Relaxed point defects in ZnMoO4 (P2/c)

Each is one defect in a periodic cell, named by the atoms that it adds and removes. Nearby atoms may have rearranged, and its site needn't be the most stable one. Unless it was free, the lattice is the bulk crystal's, which may come from another functional.

One O vacancy (Mo16O63Zn16, charge +2), loosely relaxed in r2SCAN:
95
Lattice="9.3533 -5.7417 -0.0011 -9.3533 -5.7417 0.0011 0.0199 -5.7417 -9.7382" pbc="T T T"
O -3.299 -14.952 -9.463
O -3.39 -9.23 -9.443
O 1.346 -9.212 -9.446
O -3.48 -12.208 -9.286
O 5.785 -12.225 -9.308
O 1.147 -6.395 -9.273
O 1.153 -12.204 -9.245
Mo -2.281 -13.26 -8.527
Zn -4.695 -10.413 -8.489
Zn 0.008 -10.378 -8.513
Zn 4.722 -10.36 -8.538
Mo -2.405 -7.586 -8.53
Mo 2.347 -7.497 -8.532
Mo 2.327 -13.183 -8.351
Zn 9.148 -10.672 -8.397
O -5.809 -12.167 -7.784
O -1.119 -12.162 -7.77
O 3.581 -12.114 -7.756
O -1.205 -6.531 -7.722
O -1.272 -14.956 -7.607
O -6.055 -9.163 -7.591
O -1.35 -9.245 -7.59
O 3.388 -9.191 -7.609
O 1.256 -13.687 -6.977
O -3.407 -8.058 -7.018
O 1.332 -7.99 -7.032
O 6.047 -8.004 -7.024
O 5.856 -10.771 -6.86
O 1.138 -4.988 -6.886
O -3.549 -10.8 -6.822
O 1.181 -10.759 -6.842
Mo -2.342 -9.728 -6.076
Mo 2.393 -9.687 -6.106
Mo 7.034 -9.691 -6.095
Zn -0.019 -6.87 -6.082
Zn -4.644 -6.836 -6.061
Zn 4.729 -6.82 -6.106
Zn -0.051 -12.469 -6.03
Mo -7.033 -9.704 -6.048
O 3.559 -10.781 -5.355
O -5.843 -10.779 -5.328
O -1.137 -10.787 -5.311
O -1.132 -5.036 -5.349
O -6.019 -8 -5.168
O -1.308 -8.042 -5.167
O 3.365 -7.973 -5.21
O 8.053 -7.999 -5.15
O -8.045 -9.205 -4.566
O -3.344 -9.211 -4.569
O 1.368 -9.186 -4.572
O 6.021 -9.205 -4.592
O 1.159 -6.368 -4.454
O 1.156 -12.145 -4.361
O -3.497 -6.463 -4.425
O 5.835 -6.442 -4.391
Zn 4.844 -10.546 -3.741
Zn -4.669 -10.374 -3.671
Mo 2.313 -7.477 -3.738
Zn 0.036 -10.392 -3.645
Mo -7.018 -7.513 -3.634
Mo -2.296 -7.536 -3.65
Mo 7.033 -7.516 -3.648
Zn -0.018 -4.65 -3.65
O -1.135 -12.187 -2.87
O 3.526 -9.315 -2.852
O 3.539 -6.496 -2.894
O -5.819 -6.44 -2.881
O -1.104 -6.447 -2.919
O -5.997 -9.219 -2.724
O -1.266 -9.195 -2.728
O -1.328 -3.475 -2.722
O 1.38 -8.035 -2.209
O -3.308 -7.998 -2.139
O 5.987 -8.01 -2.137
O 1.319 -2.259 -2.134
O -3.507 -5.066 -1.967
O 1.152 -5.042 -1.965
O 5.869 -4.981 -2.008
O 1.163 -10.666 -1.887
Mo 2.56 -9.693 -1.429
Zn 4.816 -6.617 -1.337
Mo -2.282 -9.671 -1.218
Zn -4.65 -6.851 -1.207
Zn 0.04 -6.788 -1.237
Mo -2.339 -3.966 -1.216
Mo 2.345 -3.966 -1.213
Zn -0.016 -1.106 -1.197
O -5.806 -5.055 -0.474
O 3.538 -5.07 -0.473
O -1.144 -5.026 -0.459
O -1.115 -10.776 -0.44
O -1.24 -8.02 -0.294
O -1.351 -2.283 -0.274
O 3.349 -2.264 -0.297
O 2.867 -8.295 -0.185

One O vacancy (Mo16O63Zn16, charge +1, atomic moments summing to 0.9 μB), loosely relaxed in r2SCAN:
95
Lattice="9.3533 -5.7417 -0.0011 -9.3533 -5.7417 0.0011 0.0199 -5.7417 -9.7382" pbc="T T T"
O -3.309 -14.952 -9.459
O 1.34 -9.21 -9.451
O -3.379 -9.229 -9.444
O -3.471 -12.206 -9.283
O 5.794 -12.227 -9.313
O 1.149 -6.398 -9.256
O 1.137 -12.184 -9.237
Mo -2.285 -13.262 -8.523
Zn -4.719 -10.417 -8.516
Zn 0.028 -10.404 -8.517
Zn 4.716 -10.371 -8.538
Mo -2.392 -7.585 -8.537
Mo 2.353 -7.504 -8.531
Mo 2.353 -13.186 -8.363
Zn 9.165 -10.666 -8.4
O -5.806 -12.174 -7.778
O -1.126 -12.167 -7.759
O 3.599 -12.094 -7.763
O -1.199 -6.527 -7.72
O -1.273 -14.959 -7.604
O -6.039 -9.166 -7.562
O -1.337 -9.246 -7.597
O 3.389 -9.194 -7.609
O 1.268 -13.711 -6.976
O -3.395 -8.051 -7.019
O 1.328 -8.002 -7.038
O 6.04 -8.004 -7.021
O 5.858 -10.769 -6.862
O 1.129 -5.012 -6.88
O -3.544 -10.79 -6.834
O 1.187 -10.769 -6.834
Mo -7.043 -9.707 -6.053
Mo -2.338 -9.723 -6.083
Mo 2.394 -9.688 -6.101
Mo 7.031 -9.689 -6.092
Zn -0.003 -6.864 -6.083
Zn -4.65 -6.839 -6.061
Zn 4.723 -6.805 -6.106
Zn -0.03 -12.483 -6.039
O 3.564 -10.78 -5.351
O -5.839 -10.777 -5.326
O -1.135 -10.78 -5.312
O -1.139 -5.034 -5.342
O -6.014 -8.004 -5.159
O -1.31 -8.029 -5.165
O 3.366 -7.973 -5.221
O 8.053 -7.995 -5.154
O -8.05 -9.206 -4.565
O -3.345 -9.206 -4.574
O 1.359 -9.187 -4.589
O 6.018 -9.2 -4.594
O 1.161 -6.372 -4.452
O 1.151 -12.149 -4.366
O -3.503 -6.449 -4.42
O 5.838 -6.437 -4.397
Zn 4.815 -10.51 -3.723
Zn -4.672 -10.373 -3.675
Mo 2.327 -7.482 -3.729
Zn 0.05 -10.391 -3.633
Mo -7.019 -7.513 -3.635
Mo -2.303 -7.527 -3.647
Mo 7.033 -7.514 -3.65
Zn -0.015 -4.66 -3.649
O -1.143 -12.182 -2.872
O 3.504 -9.272 -2.857
O 3.546 -6.48 -2.888
O -5.824 -6.438 -2.895
O -1.107 -6.449 -2.907
O -5.994 -9.216 -2.722
O -1.28 -9.197 -2.731
O -1.32 -3.47 -2.728
O 1.348 -8.042 -2.249
O -3.321 -7.989 -2.136
O 5.992 -8.003 -2.139
O 1.321 -2.27 -2.133
O -3.494 -5.054 -1.978
O 1.151 -5.043 -1.968
O 5.861 -4.98 -2.006
O 1.127 -10.734 -1.874
Mo 2.516 -9.709 -1.421
Zn 4.809 -6.622 -1.336
Mo -2.289 -9.666 -1.216
Zn -4.672 -6.822 -1.199
Zn 0.065 -6.799 -1.222
Mo -2.334 -3.959 -1.22
Mo 2.344 -3.967 -1.214
Zn 0.01 -1.075 -1.203
O -5.776 -5.105 -0.481
O 3.535 -5.072 -0.475
O -1.145 -5.023 -0.461
O -1.129 -10.771 -0.432
O -1.247 -8.02 -0.294
O -1.337 -2.27 -0.281
O 3.355 -2.281 -0.292
O 2.868 -8.304 -0.169

One Zn vacancy (Mo16O64Zn15, charge -2), loosely relaxed in r2SCAN:
95
Lattice="9.3533 -5.7417 -0.0011 -9.3533 -5.7417 0.0011 0.0199 -5.7417 -9.7382" pbc="T T T"
O 1.385 -14.919 -9.483
O -3.329 -14.965 -9.42
O -3.336 -9.241 -9.449
O 1.337 -9.246 -9.436
O -3.521 -12.191 -9.285
O 1.169 -12.205 -9.272
O 5.839 -12.173 -9.276
O 1.203 -6.527 -9.313
Mo -2.347 -13.287 -8.514
Mo 2.378 -13.287 -8.532
Zn -4.683 -10.42 -8.534
Zn 0.016 -10.449 -8.524
Zn 4.717 -10.42 -8.512
Mo -2.326 -7.533 -8.53
Mo 2.36 -7.534 -8.515
O -5.805 -12.174 -7.77
O -1.137 -12.206 -7.775
O 3.554 -12.193 -7.763
O -1.17 -6.527 -7.733
O -1.352 -14.919 -7.562
O -5.992 -9.225 -7.625
O -1.304 -9.246 -7.61
O 3.37 -9.241 -7.597
O 1.356 -13.762 -7.001
O -3.364 -8.032 -7.018
O 1.335 -8.024 -7.003
O 5.962 -7.971 -7.013
O -3.517 -10.77 -6.845
O 1.152 -10.799 -6.841
O 5.839 -10.768 -6.83
O 1.232 -5.13 -6.728
Zn 0.016 -12.578 -6.101
Mo -7.026 -9.712 -6.1
Mo -2.327 -9.688 -6.097
Mo 2.336 -9.705 -6.09
Mo 7.081 -9.692 -6.12
Zn -4.642 -6.793 -6.09
Zn 0.023 -6.765 -6.115
Zn 4.661 -6.777 -6.077
O -1.142 -10.773 -5.337
O 3.533 -10.769 -5.327
O -5.772 -10.74 -5.321
O -1.113 -5.035 -5.311
O -1.308 -7.993 -5.179
O 3.367 -8.009 -5.166
O 8.043 -8.006 -5.18
O -5.967 -7.973 -5.139
O -8.023 -9.211 -4.568
O -3.34 -9.197 -4.579
O 1.318 -9.228 -4.586
O 6.02 -9.197 -4.565
O 1.144 -12.192 -4.42
O 1.154 -6.483 -4.377
O -3.51 -6.422 -4.414
O 5.83 -6.43 -4.408
Zn -4.669 -10.373 -3.653
Zn -0.008 -10.417 -3.658
Zn 4.684 -10.359 -3.655
Mo -7.007 -7.514 -3.652
Mo -2.334 -7.513 -3.656
Mo 6.995 -7.543 -3.672
Mo 2.372 -7.543 -3.637
Zn 0.022 -4.675 -3.65
O -1.14 -12.225 -2.93
O -1.131 -6.451 -2.889
O -5.83 -6.424 -2.893
O 3.538 -6.432 -2.901
O -6 -9.198 -2.727
O -1.316 -9.212 -2.739
O 3.347 -9.198 -2.743
O -1.304 -3.486 -2.721
O -3.374 -7.971 -2.169
O 1.323 -8.006 -2.129
O 5.999 -8.009 -2.143
O 1.321 -2.252 -2.13
O 1.125 -10.778 -1.996
O -3.521 -5.026 -1.981
O 1.155 -5.03 -1.97
O 5.786 -4.998 -1.986
Mo -2.312 -9.711 -1.206
Mo 2.286 -9.694 -1.189
Zn -4.7 -6.795 -1.218
Zn -0.005 -6.837 -1.208
Zn 4.705 -6.777 -1.23
Mo -2.322 -3.964 -1.218
Mo 2.342 -3.947 -1.211
Zn -0.01 -1.025 -1.192
O -1.22 -10.872 -0.578
O -1.14 -5.058 -0.467
O -5.826 -5.029 -0.477
O 3.53 -5.03 -0.463
O -1.343 -8.019 -0.307
O 3.405 -7.973 -0.297
O -1.322 -2.283 -0.305
O 3.377 -2.291 -0.289

One Mo vacancy (Mo15O64Zn16, charge -6), loosely relaxed in r2SCAN:
95
Lattice="9.3533 -5.7417 -0.0011 -9.3533 -5.7417 0.0011 0.0199 -5.7417 -9.7382" pbc="T T T"
O 1.226 -11.496 -9.692
O 1.207 -15.084 -9.447
O -3.336 -14.979 -9.438
O -3.352 -9.183 -9.441
O 1.248 -9.08 -9.369
O -3.497 -12.226 -9.294
O 5.809 -12.211 -9.272
O 1.129 -6.407 -9.245
Zn -4.608 -10.467 -8.588
Zn 4.64 -10.481 -8.562
Zn -0.032 -16.207 -8.455
Mo -2.294 -13.29 -8.509
Zn 0.073 -10.483 -8.48
Mo -2.347 -7.547 -8.534
Mo 2.355 -7.488 -8.521
O -1.094 -12.211 -7.774
O -5.769 -12.15 -7.797
O -1.144 -6.483 -7.75
O 3.462 -9.08 -7.673
O -1.288 -14.924 -7.602
O -5.846 -9.343 -7.595
O -1.304 -9.237 -7.604
O 3.487 -11.499 -7.357
O 1.378 -8.051 -7.042
O -3.359 -8.003 -7
O 6.027 -7.96 -6.989
O 5.971 -10.748 -6.862
O 1.314 -13.872 -6.797
O -3.456 -10.79 -6.849
O 1.088 -10.792 -6.765
O 1.147 -5.103 -6.845
Mo 2.563 -9.893 -6.251
Mo -7.044 -9.535 -6.301
Zn -4.845 -6.87 -6.207
Zn 0.155 -12.535 -6.057
Mo -2.303 -9.701 -6.054
Mo 7.027 -9.647 -6.054
Zn 0.104 -6.852 -6.103
Zn 4.555 -6.649 -6.046
O -1.12 -10.761 -5.281
O -5.858 -10.748 -5.343
O 3.422 -8.09 -5.267
O -1.127 -5.011 -5.324
O -1.304 -8 -5.178
O -1.284 -13.693 -5.149
O 3.577 -10.745 -5.087
O -5.932 -8.067 -5.114
O 1.396 -9.285 -4.707
O -3.343 -9.246 -4.564
O 6.016 -9.212 -4.553
O 1.389 -3.497 -4.481
O 1.138 -6.589 -4.426
O -3.501 -6.474 -4.429
O 5.85 -6.436 -4.444
O 1.168 -12.277 -4.302
Zn 0.058 -4.714 -3.785
Zn -4.892 -10.388 -3.688
Mo 2.369 -7.721 -3.723
Mo -2.329 -7.53 -3.653
Mo 7.023 -7.488 -3.653
Zn 0.234 -10.39 -3.615
Mo -7.028 -7.723 -3.58
Zn 4.629 -10.463 -3.518
O 3.527 -6.535 -3.002
O -1.156 -12.177 -2.863
O -5.796 -6.589 -2.879
O -1.156 -6.474 -2.877
O 3.304 -9.241 -2.824
O -1.321 -3.469 -2.753
O -1.315 -9.246 -2.74
O -6.056 -9.284 -2.597
O 1.274 -8.068 -2.189
O 5.978 -7.951 -2.157
O 1.12 -5.003 -2.223
O -3.355 -7.999 -2.127
O 1.199 -10.749 -1.96
O -3.532 -5.009 -1.982
O 5.814 -5.018 -2.025
O 1.271 -2.349 -2.038
Mo -2.356 -9.701 -1.25
Mo -2.334 -3.905 -1.251
Zn 0.137 -0.909 -1.259
Zn -4.766 -6.858 -1.199
Zn 4.54 -6.792 -1.246
Zn 0.182 -6.869 -1.101
Mo 2.129 -4.153 -1.053
Mo 2.384 -9.536 -1.002
O -1.204 -10.79 -0.456
O 3.381 -8.132 -0.508
O -5.806 -5.104 -0.46
O 3.606 -5.048 -0.54
O -1.278 -5.008 -0.445
O -1.301 -8.003 -0.304
O 3.312 -2.311 -0.262
O -1.334 -2.219 -0.316

One Mo vacancy (Mo15O64Zn16, charge -5, atomic moments summing to 0.9 μB), loosely relaxed in r2SCAN:
95
Lattice="9.3533 -5.7417 -0.0011 -9.3533 -5.7417 0.0011 0.0199 -5.7417 -9.7382" pbc="T T T"
O 1.243 -11.586 -9.638
O -3.341 -9.188 -9.453
O 1.217 -15.098 -9.447
O -3.339 -14.973 -9.431
O 1.28 -9.11 -9.394
O -3.499 -12.213 -9.303
O 5.82 -12.21 -9.265
O 1.135 -6.419 -9.248
Zn -4.611 -10.46 -8.594
Mo -2.315 -13.285 -8.51
Zn 0.043 -10.476 -8.509
Zn 4.672 -10.473 -8.535
Mo -2.325 -7.544 -8.534
Mo 2.356 -7.491 -8.522
Zn -0.03 -16.202 -8.448
O -5.775 -12.162 -7.794
O -1.105 -12.21 -7.78
O -1.141 -6.472 -7.741
O -1.298 -14.929 -7.59
O -5.857 -9.356 -7.595
O -1.3 -9.233 -7.612
O 3.432 -9.111 -7.648
O 3.475 -11.588 -7.407
O 1.363 -8.052 -7.044
O -3.352 -8.006 -7.004
O 6.014 -7.956 -6.995
O -3.459 -10.785 -6.852
O 1.301 -13.883 -6.779
O 1.083 -10.796 -6.805
O 5.935 -10.741 -6.843
O 1.144 -5.111 -6.835
Mo -7.044 -9.542 -6.295
Mo 2.479 -9.847 -6.227
Zn -4.807 -6.883 -6.17
Zn 0.115 -12.543 -6.08
Mo -2.304 -9.696 -6.062
Zn 0.108 -6.836 -6.087
Mo 7.035 -9.654 -6.046
Zn 4.562 -6.645 -6.043
O -1.116 -10.755 -5.293
O -5.859 -10.75 -5.331
O 3.413 -8.066 -5.251
O -1.128 -5.008 -5.302
O -1.297 -13.697 -5.156
O 3.606 -10.766 -5.201
O -1.3 -7.996 -5.175
O -5.945 -8.072 -5.113
O 1.387 -9.288 -4.719
O -3.339 -9.241 -4.565
O 6.011 -9.204 -4.554
O 1.148 -6.584 -4.403
O -3.508 -6.477 -4.435
O 5.846 -6.429 -4.431
O 1.387 -3.507 -4.449
O 1.161 -12.249 -4.345
Zn -4.866 -10.378 -3.695
Mo 2.402 -7.686 -3.697
Mo -2.33 -7.531 -3.653
Mo 7.023 -7.487 -3.653
Zn 0.069 -4.718 -3.733
Zn 4.623 -10.462 -3.572
Zn 0.205 -10.379 -3.608
Mo -7.063 -7.687 -3.605
O 3.532 -6.508 -2.959
O -1.153 -12.17 -2.874
O 3.305 -9.251 -2.857
O -5.807 -6.584 -2.902
O -1.151 -6.478 -2.871
O -1.317 -3.463 -2.752
O -1.319 -9.241 -2.739
O -6.049 -9.289 -2.585
O 1.286 -8.071 -2.19
O -3.36 -7.996 -2.131
O 5.991 -7.955 -2.149
O 1.087 -5.023 -2.108
O 1.279 -2.324 -2.053
O 1.199 -10.75 -1.972
O -3.531 -5.008 -2.003
O 5.81 -5.013 -2.012
Mo -2.341 -3.913 -1.26
Zn 0.13 -0.904 -1.262
Mo -2.354 -9.695 -1.243
Zn -4.769 -6.838 -1.217
Zn 4.579 -6.801 -1.224
Zn 0.146 -6.877 -1.135
Mo 2.212 -4.109 -1.076
Mo 2.384 -9.542 -1.009
O -1.201 -10.785 -0.453
O 3.394 -8.144 -0.527
O -5.805 -5.112 -0.469
O 3.612 -5.053 -0.499
O -1.242 -5.001 -0.464
O -1.307 -8.004 -0.302
O 3.329 -2.311 -0.261
O -1.32 -2.215 -0.312

One interstitial O atom (Mo16O65Zn16, charge -2), loosely relaxed in r2SCAN:
97
Lattice="9.3533 -5.7417 -0.0011 -9.3533 -5.7417 0.0011 0.0199 -5.7417 -9.7382" pbc="T T T"
O -3.387 -14.912 -9.473
O -3.388 -9.253 -9.472
O 1.318 -9.198 -9.466
O 1.32 -14.949 -9.447
O -3.528 -12.183 -9.25
O 1.146 -12.182 -9.28
O 5.838 -12.233 -9.304
O 1.151 -6.446 -9.289
Zn -0.061 -10.373 -8.551
Zn 0.012 -16.111 -8.482
Mo -2.332 -13.283 -8.494
Mo 2.34 -13.26 -8.538
Zn -4.678 -10.466 -8.534
Zn 4.709 -10.405 -8.537
Mo -2.251 -7.514 -8.549
Mo 2.343 -7.528 -8.525
O -5.831 -12.199 -7.761
O 3.525 -12.192 -7.776
O -1.12 -6.401 -7.772
O -1.139 -12.201 -7.743
O -1.379 -9.159 -7.695
O -1.37 -14.982 -7.637
O -5.984 -9.235 -7.624
O 3.342 -9.201 -7.621
O 1.342 -13.742 -7.01
O -3.361 -7.977 -7.02
O 1.307 -7.991 -7.01
O 5.949 -8.043 -7.044
O -3.582 -10.821 -6.854
O 5.787 -10.788 -6.892
O 1.16 -10.749 -6.89
O 1.177 -5.016 -6.841
Mo 7.017 -9.752 -6.054
Mo -6.952 -9.701 -6.084
Mo 2.337 -9.691 -6.105
Mo -2.473 -9.612 -6.149
Zn -4.654 -6.767 -6.114
Zn 0.021 -6.777 -6.082
Zn -0.011 -12.634 -6.042
Zn 4.756 -6.842 -6.025
O -1.115 -10.479 -5.569
O 3.579 -10.721 -5.373
O -5.807 -10.824 -5.323
O 7.973 -8.203 -5.348
O -1.127 -5.121 -5.343
O -5.85 -8.106 -5.194
O 3.349 -7.992 -5.166
O -1.33 -7.938 -5.172
O 5.986 -9.279 -4.591
O -7.987 -9.188 -4.594
O -3.376 -9.207 -4.56
O 1.315 -9.208 -4.581
O 1.647 -12.11 -4.538
O 5.898 -6.482 -4.354
O -3.52 -6.446 -4.413
O 1.166 -6.425 -4.394
O -0.598 -12.209 -4.177
Zn -0.039 -10.388 -3.712
Mo -6.853 -7.553 -3.663
Mo -2.315 -7.511 -3.662
Zn 0.017 -4.637 -3.678
Zn -4.614 -10.504 -3.648
Zn 4.675 -10.427 -3.629
Mo 2.336 -7.53 -3.646
Mo 7.248 -7.486 -3.644
O -5.679 -6.481 -2.851
O 3.538 -6.482 -2.872
O -1.129 -6.437 -2.902
O -1.332 -9.237 -2.758
O -1.304 -3.457 -2.786
O -5.934 -9.284 -2.706
O 3.324 -9.241 -2.74
O 7.743 -6.557 -2.203
O 1.371 -2.231 -2.197
O 5.927 -8.189 -2.145
O -3.323 -8.017 -2.138
O 1.294 -7.997 -2.141
O 1.118 -10.785 -1.984
O -3.523 -5.144 -1.979
O 1.154 -5.021 -1.994
O 5.742 -5.002 -1.901
Mo -2.452 -3.927 -1.265
Mo -2.361 -9.685 -1.222
Mo 2.303 -9.699 -1.225
Zn -4.617 -6.857 -1.182
Zn 4.768 -6.899 -1.245
Zn -0.042 -6.741 -1.204
Mo 2.347 -3.957 -1.223
Zn 0.069 -1.066 -1.249
O -5.864 -5.027 -0.466
O -1.163 -4.978 -0.516
O -1.167 -10.649 -0.365
O 3.489 -5.033 -0.42
O -1.342 -7.967 -0.294
O 3.334 -8.002 -0.311
O 3.349 -2.258 -0.297
O -1.288 -2.294 -0.249

One interstitial O atom (Mo16O65Zn16, charge -1, atomic moments summing to 0.9 μB), loosely relaxed in r2SCAN:
97
Lattice="9.3533 -5.7417 -0.0011 -9.3533 -5.7417 0.0011 0.0199 -5.7417 -9.7382" pbc="T T T"
O 1.33 -14.952 -9.46
O -3.374 -9.247 -9.465
O 1.323 -9.192 -9.475
O -3.381 -14.898 -9.446
O -3.531 -12.151 -9.271
O 1.159 -12.189 -9.297
O 5.852 -12.221 -9.284
O 1.149 -6.443 -9.297
Zn -0.02 -10.39 -8.559
Zn 0.039 -16.138 -8.502
Mo 2.35 -13.263 -8.54
Mo -2.345 -13.249 -8.525
Zn -4.678 -10.439 -8.539
Zn 4.716 -10.411 -8.528
Mo -2.267 -7.531 -8.526
Mo 2.349 -7.52 -8.538
O -5.821 -12.188 -7.779
O -1.127 -12.197 -7.781
O 3.546 -12.193 -7.782
O -1.121 -6.429 -7.752
O -1.335 -9.193 -7.654
O -1.32 -14.962 -7.627
O -5.977 -9.234 -7.626
O 3.37 -9.194 -7.63
O 1.35 -13.752 -7.028
O -3.341 -8.011 -7.008
O 1.33 -7.994 -7.022
O 5.981 -8.006 -7.04
O 5.826 -10.758 -6.858
O 1.185 -10.748 -6.91
O 1.179 -5.035 -6.851
O -3.548 -10.806 -6.849
Zn -0.001 -12.563 -6.052
Mo -6.963 -9.712 -6.096
Mo -2.392 -9.667 -6.128
Mo 2.358 -9.691 -6.122
Mo 7.065 -9.705 -6.097
Zn -4.644 -6.789 -6.121
Zn 0.021 -6.81 -6.076
Zn 4.719 -6.822 -6.063
O -1.088 -10.662 -5.526
O 3.577 -10.735 -5.371
O -5.799 -10.821 -5.338
O 8.019 -8.086 -5.307
O -1.115 -5.069 -5.344
O -5.867 -8.096 -5.19
O -1.307 -7.998 -5.163
O 3.365 -7.998 -5.171
O 1.47 -12.193 -4.617
O -7.992 -9.219 -4.604
O -3.341 -9.237 -4.565
O 1.326 -9.214 -4.603
O 6.038 -9.21 -4.582
O 5.867 -6.484 -4.362
O -3.51 -6.445 -4.432
O 1.166 -6.439 -4.406
O -0.69 -12.225 -3.78
Zn 4.704 -10.378 -3.669
Zn -0.016 -10.323 -3.691
Mo -6.902 -7.545 -3.696
Mo -2.327 -7.519 -3.665
Mo 2.349 -7.526 -3.655
Zn 0.017 -4.645 -3.668
Zn -4.648 -10.455 -3.649
Mo 7.113 -7.551 -3.643
O 3.534 -6.465 -2.881
O -5.746 -6.448 -2.914
O -1.135 -6.448 -2.912
O 3.331 -9.234 -2.753
O -1.318 -3.476 -2.755
O -5.966 -9.245 -2.734
O -1.344 -9.231 -2.736
O -3.349 -7.999 -2.153
O 1.3 -8.009 -2.158
O 1.354 -2.238 -2.208
O 5.908 -8.161 -2.149
O 7.645 -6.576 -2.125
O 1.118 -10.783 -1.991
O -3.534 -5.119 -1.99
O 1.149 -5.023 -1.994
O 5.719 -4.971 -1.9
Mo -2.369 -9.677 -1.207
Mo 2.314 -9.702 -1.237
Zn 4.739 -6.872 -1.225
Zn -4.657 -6.823 -1.218
Zn -0.016 -6.786 -1.224
Mo -2.419 -3.962 -1.243
Mo 2.344 -3.952 -1.233
Zn 0.053 -1.11 -1.243
O -5.853 -5.039 -0.486
O -1.162 -5.01 -0.502
O -1.18 -10.652 -0.356
O 3.497 -5.022 -0.438
O -1.355 -7.964 -0.314
O 3.343 -8.011 -0.316
O 3.345 -2.248 -0.318
O -1.287 -2.323 -0.227

One interstitial Zn atom (Mo16O64Zn17, charge +2), loosely relaxed in r2SCAN:
97
Lattice="9.3533 -5.7417 -0.0011 -9.3533 -5.7417 0.0011 0.0199 -5.7417 -9.7382" pbc="T T T"
O 1.318 -14.967 -9.463
O 1.305 -9.231 -9.457
O -3.343 -14.96 -9.433
O -3.31 -9.229 -9.419
O -3.514 -12.162 -9.27
O 1.165 -12.211 -9.277
O 5.83 -12.176 -9.268
O 1.164 -6.463 -9.258
Zn 0.021 -16.189 -8.55
Mo -2.345 -13.266 -8.536
Mo 2.372 -13.272 -8.517
Zn -4.66 -10.386 -8.524
Zn 0.013 -10.444 -8.497
Zn 4.693 -10.387 -8.525
Mo -2.343 -7.527 -8.532
Mo 2.375 -7.526 -8.516
O -5.809 -12.166 -7.778
O -1.134 -12.205 -7.793
O 3.552 -12.18 -7.781
O -1.135 -6.467 -7.77
O -1.273 -14.973 -7.593
O -6.012 -9.233 -7.629
O -1.287 -9.223 -7.587
O 3.374 -9.22 -7.617
O 1.355 -13.761 -6.976
O 1.36 -8.054 -7.019
O -3.341 -8.008 -7.022
O 6.02 -7.997 -7.012
O 1.143 -5.099 -6.867
O -3.512 -10.763 -6.842
O 1.176 -10.818 -6.845
O 5.851 -10.738 -6.819
Zn 0.025 -12.492 -6.151
Mo -7.052 -9.736 -6.145
Mo -2.307 -9.707 -6.088
Mo 2.365 -9.729 -6.094
Mo 7.08 -9.665 -6.112
Zn 0.007 -6.938 -6.138
Zn 4.649 -6.8 -6.145
Zn -4.578 -6.725 -6.135
O -5.834 -10.749 -5.356
O -1.125 -10.798 -5.327
O 3.569 -10.794 -5.334
O -1.154 -5.013 -5.304
O -1.32 -13.71 -5.164
O -5.88 -7.982 -5.173
O -1.319 -8.03 -5.159
O 3.392 -8.029 -5.168
O 1.343 -9.267 -4.598
O -3.342 -9.211 -4.568
O 1.324 -3.561 -4.587
O 5.997 -9.138 -4.55
O 1.146 -6.54 -4.465
O 1.231 -12.311 -4.37
O -3.486 -6.422 -4.397
O 5.714 -6.354 -4.444
Zn -4.697 -10.375 -3.668
Zn 0.003 -10.41 -3.658
Mo -2.363 -7.562 -3.651
Mo 2.375 -7.565 -3.661
Mo -6.725 -7.519 -3.654
Mo 6.739 -7.52 -3.656
Zn 0.009 -5.058 -3.655
Zn 0.008 -2.404 -3.665
Zn 4.711 -10.375 -3.644
O -1.216 -12.309 -2.944
O -5.7 -6.353 -2.868
O 3.499 -6.424 -2.916
O -5.984 -9.142 -2.759
O -1.133 -6.537 -2.848
O -1.332 -9.266 -2.714
O 3.355 -9.212 -2.743
O -1.309 -3.552 -2.722
O 1.331 -8.031 -2.152
O 1.334 -2.231 -2.15
O -3.38 -8.028 -2.145
O 5.892 -7.978 -2.137
O 1.135 -10.798 -1.987
O 5.797 -5.051 -1.978
O -3.505 -5.004 -1.953
O 1.163 -5.017 -2.003
Mo -2.352 -9.728 -1.217
Mo 2.318 -9.709 -1.224
Zn 0.004 -6.932 -1.174
Zn -4.637 -6.801 -1.165
Zn 4.588 -6.727 -1.177
Mo -2.287 -3.991 -1.165
Mo 2.285 -3.926 -1.199
Zn -0.012 -1.01 -1.167
O -1.165 -10.818 -0.465
O -5.83 -5.024 -0.469
O 3.513 -4.998 -0.493
O -1.13 -5.094 -0.442
O -1.349 -8.051 -0.294
O 3.352 -8.01 -0.289
O -1.343 -2.273 -0.333
O 3.346 -2.256 -0.3
